Relaxed crystal structures

NiTi2Mo7S18 (Cm), relaxed in r2SCAN:
{"group": "Cm", "cell": {"a": 16.892, "b": 9.683, "c": 7.369, "beta": 120.87}, "sites": [["Mo", "2a", 0, 0, 0], ["Mo", "2a", 0.3406, 0, -0.0033], ["Mo", "2a", 0.6707, 0, -0.003], ["Ti", "4b", 0.1721, 0.172, -0.0042], ["Mo", "4b", 0.5024, 0.1664, 0.0007], ["Mo", "4b", 0.8368, 0.1669, -0.0034], ["Ni", "2a", 0.0943, 0, 0.4172], ["S", "2a", 0.2787, 0, 0.2288], ["S", "2a", 0.6136, 0, 0.239], ["S", "2a", 0.9422, 0, 0.243], ["S", "4b", 0.1152, 0.1662, 0.2402], ["S", "4b", 0.4464, 0.1666, 0.2411], ["S", "4b", 0.7805, 0.1651, 0.2389], ["S", "2a", 0.1746, 0, 0.7577], ["S", "2a", 0.5052, 0, 0.7585], ["S", "2a", 0.8372, 0, 0.7546], ["S", "4b", 0.0047, 0.165, 0.7604], ["S", "4b", 0.3391, 0.167, 0.7543], ["S", "4b", 0.6719, 0.1644, 0.7526]]}

NiTi2Mo14S31 (P1), relaxed in r2SCAN:
{"group": "P1", "cell": {"a": 12.79, "b": 12.853, "c": 6.596, "alpha": 104, "beta": 89.57, "gamma": 120.22}, "sites": [["Ti", "1a", 0.0061, -0.0022, 0], ["Ti", "1a", 0.0054, 0.2562, 0.0024], ["Mo", "1a", 0.0002, 0.503, 0.0033], ["Mo", "1a", 0.0002, 0.7492, 0.0017], ["Mo", "1a", 0.2519, -0.0008, -0.0064], ["Mo", "1a", 0.2536, 0.2394, -0.0205], ["Mo", "1a", 0.2509, 0.507, -0.0154], ["Mo", "1a", 0.2504, 0.7505, -0.0061], ["Mo", "1a", 0.5001, -0.0002, -0.0024], ["Mo", "1a", 0.4998, 0.2499, -0.0039], ["Mo", "1a", 0.4921, 0.4971, 0.0032], ["Mo", "1a", 0.4988, 0.7487, -0.0022], ["Mo", "1a", 0.7451, -0.002, 0.0031], ["Mo", "1a", 0.7521, 0.2521, 0.0032], ["Mo", "1a", 0.7486, 0.5011, 0.0057], ["Mo", "1a", 0.7462, 0.7484, 0.006], ["Ni", "1a", 0.2813, 0.4181, 0.2459], ["S", "1a", 0.1166, 0.2174, 0.2453], ["S", "1a", 0.1114, 0.4622, 0.2447], ["S", "1a", 0.1048, 0.7088, 0.2433], ["S", "1a", 0.106, 0.9563, 0.2438], ["S", "1a", 0.3539, 0.2053, 0.2362], ["S", "1a", 0.3527, 0.707, 0.2371], ["S", "1a", 0.3526, 0.9561, 0.2393], ["S", "1a", 0.6023, 0.2069, 0.2417], ["S", "1a", 0.5951, 0.4548, 0.2446], ["S", "1a", 0.5941, 0.7013, 0.2469], ["S", "1a", 0.5987, 0.9546, 0.2439], ["S", "1a", 0.8533, 0.2051, 0.244], ["S", "1a", 0.853, 0.4581, 0.2477], ["S", "1a", 0.8526, 0.7079, 0.2479], ["S", "1a", 0.8515, 0.957, 0.2426], ["S", "1a", 0.0638, 0.127, 0.7578], ["S", "1a", 0.0638, 0.3805, 0.7548], ["S", "1a", 0.0622, 0.6263, 0.756], ["S", "1a", 0.063, 0.8737, 0.7543], ["S", "1a", 0.3178, 0.1208, 0.7393], ["S", "1a", 0.3119, 0.3768, 0.7527], ["S", "1a", 0.3168, 0.6305, 0.7424], ["S", "1a", 0.3154, 0.8765, 0.7507], ["S", "1a", 0.5675, 0.1286, 0.7566], ["S", "1a", 0.5627, 0.3805, 0.7594], ["S", "1a", 0.5612, 0.6223, 0.7593], ["S", "1a", 0.5631, 0.876, 0.7554], ["S", "1a", 0.8148, 0.1261, 0.7627], ["S", "1a", 0.8139, 0.3793, 0.7609], ["S", "1a", 0.8123, 0.6274, 0.7627], ["S", "1a", 0.8118, 0.876, 0.7649]]}

FeTiMo15S31 (P1), relaxed in r2SCAN:
{"group": "P1", "cell": {"a": 12.748, "b": 12.775, "c": 6.525, "alpha": 103.59, "beta": 89.69, "gamma": 120.06}, "sites": [["Mo", "1a", 0, 0, 0], ["Ti", "1a", 0.0001, 0.2512, -0.0048], ["Mo", "1a", 0.0002, 0.5038, 0.003], ["Mo", "1a", -0.0017, 0.7511, 0.0019], ["Mo", "1a", 0.2481, -0.0001, -0.005], ["Mo", "1a", 0.2472, 0.2463, -0.0205], ["Mo", "1a", 0.2479, 0.5007, -0.0117], ["Mo", "1a", 0.2482, 0.7504, -0.0049], ["Mo", "1a", 0.4972, -0.0001, -0.0025], ["Mo", "1a", 0.4969, 0.2505, -0.0044], ["Mo", "1a", 0.4912, 0.4974, 0.0008], ["Mo", "1a", 0.4974, 0.7493, -0.0025], ["Mo", "1a", 0.7466, -0.0003, 0.0004], ["Mo", "1a", 0.7466, 0.2504, 0.001], ["Mo", "1a", 0.7472, 0.5013, 0.0045], ["Mo", "1a", 0.7472, 0.7502, 0.0034], ["Fe", "1a", 0.3008, 0.4336, 0.3006], ["S", "1a", 0.1072, 0.2123, 0.2426], ["S", "1a", 0.1067, 0.4562, 0.2466], ["S", "1a", 0.1027, 0.7086, 0.2466], ["S", "1a", 0.1024, 0.957, 0.2455], ["S", "1a", 0.3493, 0.2083, 0.2363], ["S", "1a", 0.3501, 0.7034, 0.2392], ["S", "1a", 0.3497, 0.9557, 0.2425], ["S", "1a", 0.598, 0.2056, 0.244], ["S", "1a", 0.5937, 0.4543, 0.2463], ["S", "1a", 0.5943, 0.702, 0.2465], ["S", "1a", 0.5987, 0.9551, 0.2444], ["S", "1a", 0.8504, 0.2059, 0.2431], ["S", "1a", 0.8507, 0.4563, 0.2477], ["S", "1a", 0.8504, 0.7071, 0.2498], ["S", "1a", 0.8511, 0.9573, 0.246], ["S", "1a", 0.0599, 0.1242, 0.7466], ["S", "1a", 0.0613, 0.3799, 0.7513], ["S", "1a", 0.0613, 0.6283, 0.7542], ["S", "1a", 0.0615, 0.8767, 0.753], ["S", "1a", 0.3134, 0.1246, 0.7416], ["S", "1a", 0.3116, 0.3796, 0.7444], ["S", "1a", 0.3139, 0.6282, 0.7436], ["S", "1a", 0.3124, 0.8776, 0.7494], ["S", "1a", 0.5627, 0.1284, 0.7525], ["S", "1a", 0.5618, 0.3808, 0.7555], ["S", "1a", 0.561, 0.6252, 0.7555], ["S", "1a", 0.5624, 0.8778, 0.7527], ["S", "1a", 0.8112, 0.1281, 0.7555], ["S", "1a", 0.8132, 0.3803, 0.759], ["S", "1a", 0.8116, 0.6281, 0.7582], ["S", "1a", 0.8125, 0.8777, 0.7573]]}

NiFeTi3Mo17S39 (P1), relaxed in r2SCAN:
{"group": "P1", "cell": {"a": 16.043, "b": 12.853, "c": 7.963, "alpha": 127.2, "beta": 77.94, "gamma": 120.1}, "sites": [["Ti", "1a", 0.0055, -0.0022, 0.0004], ["Ti", "1a", 0.0029, 0.258, -0.0034], ["Ti", "1a", 0.7927, 0.0005, 0.0043], ["Mo", "1a", 0.0021, 0.5056, 0.0028], ["Mo", "1a", 0.0015, 0.7518, 0.002], ["Mo", "1a", 0.202, -0.0026, -0.0092], ["Mo", "1a", 0.2036, 0.2485, -0.0096], ["Mo", "1a", 0.2009, 0.4996, -0.0143], ["Mo", "1a", 0.1999, 0.7493, -0.0049], ["Mo", "1a", 0.3992, -0.0019, -0.0055], ["Mo", "1a", 0.3982, 0.249, -0.0056], ["Mo", "1a", 0.3934, 0.4959, -0.0023], ["Mo", "1a", 0.3983, 0.7473, -0.0056], ["Mo", "1a", 0.5971, -0.0002, 0.0004], ["Mo", "1a", 0.5989, 0.2505, 0.0019], ["Mo", "1a", 0.5971, 0.5032, 0.006], ["Mo", "1a", 0.5956, 0.7491, 0.0051], ["Mo", "1a", 0.7994, 0.2549, 0.0038], ["Mo", "1a", 0.8004, 0.5035, 0.0049], ["Mo", "1a", 0.7971, 0.7479, 0.0061], ["Fe", "1a", 0.2165, 0.5072, 0.3206], ["Ni", "1a", 0.8268, 0.6769, 0.4252], ["S", "1a", 0.0908, 0.2804, 0.2502], ["S", "1a", 0.0887, 0.5259, 0.2495], ["S", "1a", 0.0844, 0.7721, 0.2463], ["S", "1a", 0.087, 0.0199, 0.2449], ["S", "1a", 0.2821, 0.2663, 0.2376], ["S", "1a", 0.282, 0.7652, 0.2373], ["S", "1a", 0.2823, 0.0167, 0.239], ["S", "1a", 0.4792, 0.2661, 0.2413], ["S", "1a", 0.4741, 0.5158, 0.2445], ["S", "1a", 0.4736, 0.7618, 0.2443], ["S", "1a", 0.479, 0.016, 0.2421], ["S", "1a", 0.6805, 0.2681, 0.2464], ["S", "1a", 0.6781, 0.5193, 0.2522], ["S", "1a", 0.6793, 0.7704, 0.2511], ["S", "1a", 0.6765, 0.0177, 0.2494], ["S", "1a", 0.8836, 0.2691, 0.2423], ["S", "1a", 0.8845, 0.5208, 0.2509], ["S", "1a", 0.8848, 0.7764, 0.2527], ["S", "1a", 0.8831, 0.0185, 0.2363], ["S", "1a", 0.0517, 0.0686, 0.759], ["S", "1a", 0.0517, 0.3192, 0.7502], ["S", "1a", 0.0501, 0.5654, 0.7538], ["S", "1a", 0.0514, 0.8122, 0.7506], ["S", "1a", 0.2512, 0.0606, 0.7427], ["S", "1a", 0.2492, 0.3136, 0.7497], ["S", "1a", 0.2522, 0.5655, 0.7398], ["S", "1a", 0.2521, 0.81, 0.7446], ["S", "1a", 0.4519, 0.0661, 0.7521], ["S", "1a", 0.4498, 0.3186, 0.7542], ["S", "1a", 0.4489, 0.5611, 0.7538], ["S", "1a", 0.4508, 0.8143, 0.7509], ["S", "1a", 0.6512, 0.0674, 0.7573], ["S", "1a", 0.6508, 0.3201, 0.7618], ["S", "1a", 0.6491, 0.5673, 0.7616], ["S", "1a", 0.6466, 0.8129, 0.757], ["S", "1a", 0.8508, 0.0692, 0.7606], ["S", "1a", 0.8521, 0.3199, 0.7599], ["S", "1a", 0.851, 0.5681, 0.761], ["S", "1a", 0.8511, 0.8199, 0.7668]]}

NiFeHf3Mo17S39 (P1), relaxed in r2SCAN:
{"group": "P1", "cell": {"a": 16.184, "b": 12.96, "c": 8.066, "alpha": 127.53, "beta": 77.48, "gamma": 120.12}, "sites": [["Hf", "1a", 0.0075, 0.0011, 0.0072], ["Hf", "1a", 0.0038, 0.262, -0.002], ["Hf", "1a", 0.789, 0.0005, 0.0093], ["Mo", "1a", 0.0032, 0.5104, 0.0038], ["Mo", "1a", 0.0027, 0.7503, 0.0031], ["Mo", "1a", 0.2045, -0.003, -0.0102], ["Mo", "1a", 0.2066, 0.2507, -0.0088], ["Mo", "1a", 0.2031, 0.5043, -0.0154], ["Mo", "1a", 0.2009, 0.75, -0.0065], ["Mo", "1a", 0.3991, -0.0025, -0.0079], ["Mo", "1a", 0.3986, 0.2485, -0.0072], ["Mo", "1a", 0.3925, 0.4957, -0.0017], ["Mo", "1a", 0.3982, 0.748, -0.0064], ["Mo", "1a", 0.5939, -0.0005, 0.0003], ["Mo", "1a", 0.5979, 0.2501, 0.0005], ["Mo", "1a", 0.5958, 0.5025, 0.0061], ["Mo", "1a", 0.5919, 0.7463, 0.0062], ["Mo", "1a", 0.7968, 0.2568, 0.0059], ["Mo", "1a", 0.7999, 0.5043, 0.0057], ["Mo", "1a", 0.7951, 0.7467, 0.0099], ["Fe", "1a", 0.2193, 0.5117, 0.3107], ["Ni", "1a", 0.823, 0.6777, 0.4257], ["S", "1a", 0.0973, 0.2905, 0.2594], ["S", "1a", 0.093, 0.5381, 0.2527], ["S", "1a", 0.0856, 0.7739, 0.2448], ["S", "1a", 0.0917, 0.0184, 0.2494], ["S", "1a", 0.2828, 0.2649, 0.2332], ["S", "1a", 0.2828, 0.768, 0.2341], ["S", "1a", 0.2831, 0.0163, 0.2349], ["S", "1a", 0.4779, 0.265, 0.2367], ["S", "1a", 0.4724, 0.5143, 0.2409], ["S", "1a", 0.4701, 0.7596, 0.2418], ["S", "1a", 0.4764, 0.0158, 0.2387], ["S", "1a", 0.6769, 0.2673, 0.2434], ["S", "1a", 0.6752, 0.5168, 0.2483], ["S", "1a", 0.6755, 0.7679, 0.2488], ["S", "1a", 0.6662, 0.0147, 0.2543], ["S", "1a", 0.8803, 0.2782, 0.2529], ["S", "1a", 0.8833, 0.5227, 0.2479], ["S", "1a", 0.8849, 0.7758, 0.2506], ["S", "1a", 0.8801, 0.0183, 0.2488], ["S", "1a", 0.0568, 0.0692, 0.7541], ["S", "1a", 0.0559, 0.3276, 0.7483], ["S", "1a", 0.0517, 0.5665, 0.7553], ["S", "1a", 0.055, 0.8079, 0.7505], ["S", "1a", 0.2534, 0.0616, 0.7454], ["S", "1a", 0.2505, 0.3161, 0.7534], ["S", "1a", 0.2549, 0.5681, 0.7415], ["S", "1a", 0.254, 0.8098, 0.7445], ["S", "1a", 0.4529, 0.0666, 0.7528], ["S", "1a", 0.4504, 0.3194, 0.7568], ["S", "1a", 0.4481, 0.5601, 0.7566], ["S", "1a", 0.4507, 0.8145, 0.7517], ["S", "1a", 0.6509, 0.0685, 0.7605], ["S", "1a", 0.6516, 0.3216, 0.765], ["S", "1a", 0.6486, 0.5678, 0.767], ["S", "1a", 0.6393, 0.8064, 0.7554], ["S", "1a", 0.8478, 0.0694, 0.7558], ["S", "1a", 0.8527, 0.323, 0.7654], ["S", "1a", 0.8515, 0.5695, 0.767], ["S", "1a", 0.8494, 0.8122, 0.765]]}

NiFeHfTi2Mo18S41 (P1), relaxed in r2SCAN:
{"group": "P1", "cell": {"a": 14.74, "b": 14.76, "c": 7.908, "alpha": 52.81, "beta": 107.6, "gamma": 120.06}, "sites": [["Hf", "1a", 0.002, -0.0048, 0.0059], ["Ti", "1a", 0.0575, 0.2516, -0.0056], ["Ti", "1a", 0.7997, 0.0411, 0.0001], ["Mo", "1a", 0.0982, 0.4798, 0.0014], ["Mo", "1a", 0.1445, 0.7144, 0.001], ["Mo", "1a", 0.1938, 0.9506, -0.0014], ["Mo", "1a", 0.2462, 0.1991, -0.0123], ["Mo", "1a", 0.29, 0.4384, -0.0134], ["Mo", "1a", 0.3332, 0.6676, -0.0023], ["Mo", "1a", 0.3815, 0.9048, -0.0019], ["Mo", "1a", 0.4279, 0.146, -0.0071], ["Mo", "1a", 0.4721, 0.3805, -0.0023], ["Mo", "1a", 0.5227, 0.6185, -0.0023], ["Mo", "1a", 0.5681, 0.8553, -0.0012], ["Mo", "1a", 0.6162, 0.0951, -0.0015], ["Mo", "1a", 0.6643, 0.3303, 0.0045], ["Mo", "1a", 0.713, 0.5674, 0.0074], ["Mo", "1a", 0.7584, 0.8025, 0.0046], ["Mo", "1a", 0.8562, 0.2879, 0.0014], ["Mo", "1a", 0.9048, 0.5207, 0.0053], ["Mo", "1a", 0.9521, 0.7555, 0.0069], ["Fe", "1a", 0.2666, 0.214, 0.3186], ["Ni", "1a", 0.9053, 0.3839, 0.423], ["S", "1a", 0.0027, 0.5854, 0.2522], ["S", "1a", 0.0526, 0.8176, 0.2537], ["S", "1a", 0.1127, 0.0756, 0.2529], ["S", "1a", 0.1503, 0.3059, 0.2471], ["S", "1a", 0.1925, 0.5417, 0.2458], ["S", "1a", 0.2413, 0.7782, 0.2446], ["S", "1a", 0.2873, 0.0211, 0.2347], ["S", "1a", 0.3817, 0.4929, 0.24], ["S", "1a", 0.4273, 0.7294, 0.2439], ["S", "1a", 0.4744, 0.9706, 0.2403], ["S", "1a", 0.5173, 0.2057, 0.2425], ["S", "1a", 0.5647, 0.4403, 0.2449], ["S", "1a", 0.616, 0.6806, 0.2439], ["S", "1a", 0.6607, 0.9183, 0.2447], ["S", "1a", 0.7123, 0.1566, 0.245], ["S", "1a", 0.7583, 0.391, 0.2539], ["S", "1a", 0.8084, 0.6313, 0.2499], ["S", "1a", 0.8516, 0.8685, 0.2504], ["S", "1a", 0.9074, 0.1146, 0.2292], ["S", "1a", 0.9545, 0.3446, 0.25], ["S", "1a", -0.0008, 0.7416, 0.7611], ["S", "1a", 0.0487, 0.9773, 0.7549], ["S", "1a", 0.1007, 0.2297, 0.7545], ["S", "1a", 0.1471, 0.4701, 0.7488], ["S", "1a", 0.1908, 0.7, 0.7543], ["S", "1a", 0.2402, 0.9365, 0.7527], ["S", "1a", 0.2858, 0.1743, 0.7418], ["S", "1a", 0.3358, 0.4188, 0.7488], ["S", "1a", 0.3842, 0.6584, 0.7457], ["S", "1a", 0.4276, 0.889, 0.7526], ["S", "1a", 0.4752, 0.1277, 0.752], ["S", "1a", 0.5243, 0.3686, 0.7542], ["S", "1a", 0.5717, 0.6007, 0.757], ["S", "1a", 0.619, 0.8398, 0.7569], ["S", "1a", 0.6615, 0.0778, 0.7532], ["S", "1a", 0.7131, 0.3173, 0.7579], ["S", "1a", 0.7614, 0.5519, 0.7639], ["S", "1a", 0.8089, 0.7882, 0.7629], ["S", "1a", 0.8522, 0.0271, 0.7574], ["S", "1a", 0.9045, 0.2673, 0.7631], ["S", "1a", 0.9535, 0.508, 0.7596]]}

NiFeHfTi2Mo17S39 (P1), relaxed in r2SCAN:
{"group": "P1", "cell": {"a": 16.093, "b": 12.887, "c": 8.017, "alpha": 127.53, "beta": 77.68, "gamma": 120.12}, "sites": [["Hf", "1a", 0.0054, 0.0025, 0.0064], ["Ti", "1a", 0.0033, 0.2608, -0.0033], ["Ti", "1a", 0.7906, 0.0009, 0.0064], ["Mo", "1a", 0.0021, 0.506, 0.0025], ["Mo", "1a", 0.0018, 0.7505, 0.0029], ["Mo", "1a", 0.2035, -0.0033, -0.0096], ["Mo", "1a", 0.2057, 0.2532, -0.0076], ["Mo", "1a", 0.201, 0.5002, -0.0149], ["Mo", "1a", 0.2003, 0.7488, -0.0053], ["Mo", "1a", 0.3996, -0.0025, -0.0067], ["Mo", "1a", 0.3982, 0.2487, -0.0061], ["Mo", "1a", 0.3937, 0.4964, -0.0018], ["Mo", "1a", 0.3984, 0.7476, -0.0049], ["Mo", "1a", 0.5966, -0.0001, 0.0006], ["Mo", "1a", 0.5987, 0.2502, 0.0013], ["Mo", "1a", 0.5963, 0.5026, 0.0058], ["Mo", "1a", 0.5948, 0.7491, 0.0061], ["Mo", "1a", 0.7991, 0.255, 0.0042], ["Mo", "1a", 0.8, 0.5033, 0.0048], ["Mo", "1a", 0.7952, 0.747, 0.0076], ["Fe", "1a", 0.2198, 0.5166, 0.3206], ["Ni", "1a", 0.8251, 0.677, 0.4242], ["S", "1a", 0.0946, 0.2914, 0.2564], ["S", "1a", 0.0881, 0.5276, 0.248], ["S", "1a", 0.0846, 0.7722, 0.2458], ["S", "1a", 0.0907, 0.02, 0.2508], ["S", "1a", 0.2821, 0.2664, 0.2359], ["S", "1a", 0.282, 0.7662, 0.2371], ["S", "1a", 0.2832, 0.0167, 0.2373], ["S", "1a", 0.4789, 0.2661, 0.2395], ["S", "1a", 0.4736, 0.5159, 0.2438], ["S", "1a", 0.473, 0.7625, 0.2444], ["S", "1a", 0.4786, 0.0168, 0.2414], ["S", "1a", 0.6799, 0.2688, 0.2455], ["S", "1a", 0.6774, 0.5192, 0.2503], ["S", "1a", 0.6775, 0.7697, 0.2511], ["S", "1a", 0.6746, 0.0184, 0.2498], ["S", "1a", 0.8832, 0.2703, 0.2418], ["S", "1a", 0.8839, 0.5215, 0.2498], ["S", "1a", 0.8842, 0.7767, 0.2523], ["S", "1a", 0.8768, 0.0191, 0.2447], ["S", "1a", 0.0545, 0.0743, 0.7569], ["S", "1a", 0.0521, 0.3197, 0.7501], ["S", "1a", 0.0505, 0.5644, 0.7544], ["S", "1a", 0.0534, 0.8079, 0.7486], ["S", "1a", 0.2513, 0.0612, 0.7452], ["S", "1a", 0.2506, 0.315, 0.7501], ["S", "1a", 0.2531, 0.5652, 0.7412], ["S", "1a", 0.2531, 0.8079, 0.7435], ["S", "1a", 0.4522, 0.0654, 0.7521], ["S", "1a", 0.4498, 0.3179, 0.7548], ["S", "1a", 0.4492, 0.5609, 0.7551], ["S", "1a", 0.4512, 0.8132, 0.7513], ["S", "1a", 0.6514, 0.0669, 0.7581], ["S", "1a", 0.6508, 0.3195, 0.7624], ["S", "1a", 0.6482, 0.5662, 0.763], ["S", "1a", 0.6458, 0.8123, 0.7586], ["S", "1a", 0.8509, 0.0692, 0.7629], ["S", "1a", 0.852, 0.3195, 0.761], ["S", "1a", 0.8511, 0.5683, 0.7634], ["S", "1a", 0.8461, 0.8159, 0.7654]]}
